Relaxed structures: Pnna SnWO4(010) on P63mc ZnO(11-20)

1 cell of SnWO4(010) on 1 of ZnO(11-20), with [001] along [0001]; the film is strained by +4.5% and +0.6% in the plane and −1.5% along its normal. The learned potential PET-MAD placed the film on the substrate, for up to three pairs of terminations. DFT then relaxed up to 6 Å on each side of the interface, with the rest of the substrate held and the rest of the film rigid, and the same atoms of each slab alone.

The interface (60 O, 8 Sn, 8 W and 28 Zn atoms), relaxed in r2SCAN+rVV10:
104
Lattice="5.2019 0 0 0 5.5981 0 0 0 57.6" pbc="T T F"
O 3.242 0.98 6.511
O 0.642 4.628 6.513
Zn 5.065 0.711 6.757
Zn 2.465 4.895 6.759
O 0.631 1.843 8.133
Zn 2.601 1.911 8.082
Zn 0 3.692 8.08
O 3.232 3.761 8.132
O 3.218 0.95 9.729
O 0.618 4.651 9.73
Zn 5.193 0.916 9.763
Zn 2.592 4.683 9.764
O 0.627 1.866 11.352
Zn 2.603 1.866 11.352
Zn 0.002 3.732 11.352
O 3.228 3.732 11.352
Zn 0.002 0.933 12.968
O 3.228 0.933 12.968
O 0.627 4.665 12.968
Zn 2.603 4.665 12.968
O 0.627 1.866 14.584
Zn 2.603 1.866 14.584
Zn 0.002 3.732 14.584
O 3.228 3.732 14.584
Zn 0.002 0.933 16.2
O 3.228 0.933 16.2
O 0.627 4.665 16.2
Zn 2.603 4.665 16.2
O 0.627 1.866 17.816
Zn 2.603 1.866 17.816
Zn 0.002 3.732 17.816
O 3.228 3.732 17.816
Zn 0.002 0.933 19.432
O 3.228 0.933 19.432
O 0.627 4.665 19.432
Zn 2.603 4.665 19.432
O 0.627 1.866 21.048
Zn 2.603 1.866 21.048
Zn 0.002 3.732 21.048
O 3.228 3.732 21.048
O 0.622 4.688 22.642
Zn 2.591 4.688 22.63
O 3.217 0.951 22.689
Zn 5.195 0.952 22.674
O 3.223 3.734 24.226
Zn 5.194 3.744 24.241
O 0.615 1.886 24.28
Zn 2.587 1.876 24.315
O 0.609 4.735 25.828
Zn 2.574 4.718 25.771
O 3.212 0.961 25.975
Zn 5.197 1 25.959
O 3.257 3.731 27.331
Zn 5.17 3.73 27.381
O 0.634 1.971 27.477
Zn 2.529 1.883 27.559
Sn 2.163 4.494 28.982
O 2.575 2.519 29.676
O 3.964 5.123 29.736
O 0.678 0.973 30.907
O 0.869 3.881 30.985
W 1.98 2.056 31.409
W 4.623 4.88 31.458
O 3.224 0.837 31.887
O 3.49 3.6 31.954
O 1.272 2.491 33.097
O 0.122 5.346 33.161
Sn 4.795 1.702 34.288
Sn 1.789 4.503 34.288
O 1.246 0.896 35.479
O 0.141 3.689 35.479
O 3.288 2.405 36.624
O 3.297 5.2 36.62
W 1.992 1.304 37.162
W 4.596 4.102 37.162
O 0.687 2.394 37.71
O 0.699 5.193 37.704
O 2.744 0.889 38.846
O 3.846 3.697 38.847
Sn 4.388 1.721 40.033
Sn 2.195 4.523 40.031
O 2.746 2.538 41.226
O 3.842 5.329 41.228
O 0.7 1.024 42.357
O 0.69 3.824 42.361
W 1.993 2.123 42.906
W 4.594 4.921 42.908
O 3.295 1.03 43.455
O 3.295 3.828 43.458
O 1.237 2.528 44.589
O 0.148 5.339 44.591
Sn 4.795 1.702 45.78
Sn 1.789 4.503 45.78
O 1.248 0.88 46.92
O 0.139 3.684 46.989
O 3.006 2.715 48.036
O 3.427 5.484 48.084
W 1.989 1.379 48.603
W 4.607 4.237 48.634
O 0.482 2.277 49.203
O 0.767 5.232 49.17
O 2.784 1.16 50.242
O 3.959 3.781 50.285
Sn 4.536 1.933 51.084

The strained slab of Pnna SnWO4(010) alone (32 O, 8 Sn and 8 W atoms), relaxed in r2SCAN+rVV10:
48
Lattice="5.2019 0 0 0 5.5981 0 0 0 35.84" pbc="T T F"
Sn 2.026 4.292 6.898
O 2.625 2.451 7.666
O 3.799 5.05 7.702
O 0.632 0.957 8.752
O 0.891 3.92 8.761
W 1.97 1.975 9.311
W 4.578 4.834 9.352
O 3.159 0.726 9.862
O 3.569 3.493 9.914
O 1.227 2.517 10.949
O 0.133 5.335 11.025
Sn 4.786 1.693 12.172
Sn 1.78 4.494 12.172
O 1.237 0.887 13.363
O 0.131 3.68 13.363
O 3.279 2.396 14.508
O 3.287 5.191 14.504
W 1.982 1.295 15.046
W 4.586 4.093 15.046
O 0.678 2.385 15.594
O 0.69 5.184 15.588
O 2.735 0.88 16.73
O 3.836 3.688 16.731
Sn 4.378 1.712 17.917
Sn 2.186 4.514 17.915
O 2.737 2.529 19.11
O 3.832 5.32 19.112
O 0.69 1.015 20.241
O 0.681 3.815 20.245
W 1.984 2.114 20.79
W 4.585 4.912 20.792
O 3.285 1.021 21.339
O 3.286 3.819 21.342
O 1.228 2.519 22.473
O 0.139 5.33 22.475
Sn 4.786 1.693 23.664
Sn 1.78 4.494 23.664
O 1.239 0.871 24.804
O 0.129 3.675 24.873
O 2.997 2.706 25.921
O 3.418 5.475 25.968
W 1.98 1.37 26.487
W 4.598 4.228 26.518
O 0.472 2.268 27.087
O 0.758 5.223 27.054
O 2.775 1.151 28.126
O 3.949 3.772 28.169
Sn 4.526 1.924 28.968
